Relaxed point defects in Ag2ZnIn2S5 (Cm)

Each is one defect in a periodic cell, named by the atoms that it adds and removes. Nearby atoms may have rearranged, and its site needn't be the most stable one. Unless it was free, the lattice is the bulk crystal's, which may come from another functional.

Bi in place of one S atom (Ag10BiIn10S24Zn5, charge -1), relaxed in r2SCAN:
50
Lattice="1.6132 -7.9686 -5.6218 -10.4861 -1.9921 0.0204 3.2264 3.9843 -11.2435" pbc="T T T"
S -5.985 -4.006 -15.331
Zn 2.34 -1.98 -14.601
S -2.135 -3.86 -14.139
In -4.512 -3.947 -13.386
S 1.811 -0.021 -13.426
S 1.889 -3.924 -13.325
In -0.392 -4.004 -12.399
In -0.466 0.019 -12.387
S -4.8 -5.959 -11.978
S -4.859 -1.959 -11.949
Ag 3.139 0.066 -11.279
Ag -7.229 -5.879 -11.18
S -0.687 -5.992 -10.915
S -0.668 -2.069 -10.889
Bi -1.221 1.987 -10.586
Ag -3.079 -5.811 -10.151
Ag -3.069 -1.994 -10.181
Ag -3.971 2.015 -9.867
S -7.62 -7.936 -9.756
S -7.606 -3.911 -9.662
S -7.579 0.003 -9.622
Zn 0.736 -5.988 -8.966
Zn 0.719 -2.008 -8.941
Zn 0.771 1.98 -8.868
S -3.683 -7.839 -8.722
S -3.68 -3.92 -8.569
S -3.726 -0.106 -8.523
In -6.02 -7.965 -7.905
In -6.05 -3.983 -7.783
S 0.221 -3.998 -7.783
In -6.077 -0.052 -7.705
S 0.259 -0.07 -7.668
In -2.087 -8.024 -6.8
In -2.028 -3.941 -6.751
In -2.022 -0.031 -6.75
S -6.419 -6.018 -6.416
S -6.407 -2.043 -6.283
Ag -8.859 -6.002 -5.641
Ag -8.847 -2.035 -5.53
S -2.259 -5.925 -5.317
S -2.349 -1.984 -5.231
Ag -4.655 -6.036 -4.628
Ag -4.77 -2.011 -4.33
S -9.241 -4.054 -4.075
Zn -0.897 -1.999 -3.305
S -5.3 -4.124 -3.062
In -7.632 -4.032 -2.231
S -1.414 0.02 -2.201
S -8.159 -1.998 -0.914
Ag -0.074 -0.04 -0.025

Bi in place of one S atom (Ag10BiIn10S24Zn5, charge +1), loosely relaxed in r2SCAN:
50
Lattice="1.6132 -7.9686 -5.6218 -10.4861 -1.9921 0.0204 3.2264 3.9843 -11.2435" pbc="T T T"
S -6.037 -4.018 -15.385
Zn 2.308 -1.993 -14.601
S -2.108 -4.231 -14.082
In -4.584 -4.092 -13.449
S 1.818 -3.994 -13.424
S 1.858 -0.021 -13.377
In -0.415 -0.026 -12.433
In -0.348 -4.061 -12.302
S -4.842 -2.047 -12.054
S -4.845 -5.994 -11.919
Ag 3.189 -3.922 -11.28
Ag -7.267 -1.99 -11.191
Ag -7.244 1.893 -11.217
S -0.681 1.998 -10.969
S -0.624 -2.008 -10.897
S -0.774 -5.977 -10.788
Ag -3.016 -2.539 -10.449
Ag -3.062 2.453 -10.423
Ag -3.231 -5.653 -9.974
S -7.663 -7.898 -9.708
S 2.748 1.968 -9.707
S -7.627 -3.985 -9.647
Bi -3.647 -0.05 -9.161
Zn 0.706 -5.951 -8.908
Zn 0.729 -1.948 -8.851
Zn 0.64 1.939 -8.919
S -3.67 -7.842 -8.644
S -3.736 -3.705 -8.427
In -6.061 -7.913 -7.884
In -6.2 -0.039 -7.77
S 0.178 -3.958 -7.734
In -6.177 -3.944 -7.695
S 0.229 0.007 -7.679
In -2.017 -7.923 -6.816
In -2.086 -0.007 -6.7
In -2.017 -3.936 -6.626
S -6.367 -5.999 -6.332
S -6.489 -1.985 -6.25
Ag -8.832 -5.984 -5.638
Ag 1.559 0.022 -5.523
S -2.395 -5.99 -5.252
S -2.351 -1.978 -5.143
Ag -4.796 -1.979 -4.382
Ag -4.814 -6.265 -4.343
S -9.239 -4.028 -4.076
Zn -0.879 -1.991 -3.279
S -5.274 -4.091 -3.022
In -7.644 -4.026 -2.242
S -1.362 0.022 -2.129
S -8.05 -1.986 -0.856

Bi in place of one S atom (Ag10BiIn10S24Zn5, atomic moments summing to 0.7 μB), loosely relaxed in r2SCAN:
50
Lattice="1.6132 -7.9686 -5.6218 -10.4861 -1.9921 0.0204 3.2264 3.9843 -11.2435" pbc="T T T"
S -6.036 -4.018 -15.359
Zn 2.316 -2.007 -14.571
S -2.118 -4.005 -14.092
In -4.552 -4.062 -13.435
S 1.792 -3.999 -13.414
S 1.832 -0.032 -13.361
In -0.441 -0.024 -12.395
In -0.397 -4.041 -12.316
S -4.85 -2.041 -12.025
S -4.891 -5.99 -11.945
Ag 3.151 -3.916 -11.274
Ag 3.215 0.017 -11.206
Ag -7.245 1.911 -11.218
S -0.638 -2.011 -10.874
S -0.694 2.006 -10.946
S -0.721 -5.982 -10.805
Ag -3.042 -2.534 -10.36
Ag -3.08 2.518 -10.369
Ag -3.161 -5.826 -10.128
S -7.657 -7.906 -9.707
S 2.738 1.98 -9.705
S -7.627 -3.978 -9.649
Bi -3.629 -0.005 -9.143
Zn 0.711 -5.948 -8.902
Zn 0.728 -1.946 -8.859
Zn 0.637 1.935 -8.911
S -3.674 -7.909 -8.627
S -3.727 -3.976 -8.461
In -6.059 -7.922 -7.877
In -6.156 -0.032 -7.799
In -6.135 -3.958 -7.722
S 0.184 -3.958 -7.73
S 0.25 0 -7.669
In -2.027 -7.941 -6.804
In -2.039 -3.956 -6.665
In -2.09 -0.019 -6.734
S -6.421 -6.001 -6.345
S -6.481 -1.999 -6.282
Ag -8.868 -5.98 -5.605
Ag 1.576 0.008 -5.517
S -2.349 -5.996 -5.246
S -2.324 -2 -5.161
Ag -4.766 -6.108 -4.455
Ag -4.765 -1.989 -4.443
S -9.236 -4.022 -4.041
Zn -0.886 -2.014 -3.27
S -5.29 -4.033 -2.986
In -7.651 -4.015 -2.192
S -1.374 0.014 -2.136
S -8.061 -1.962 -0.84
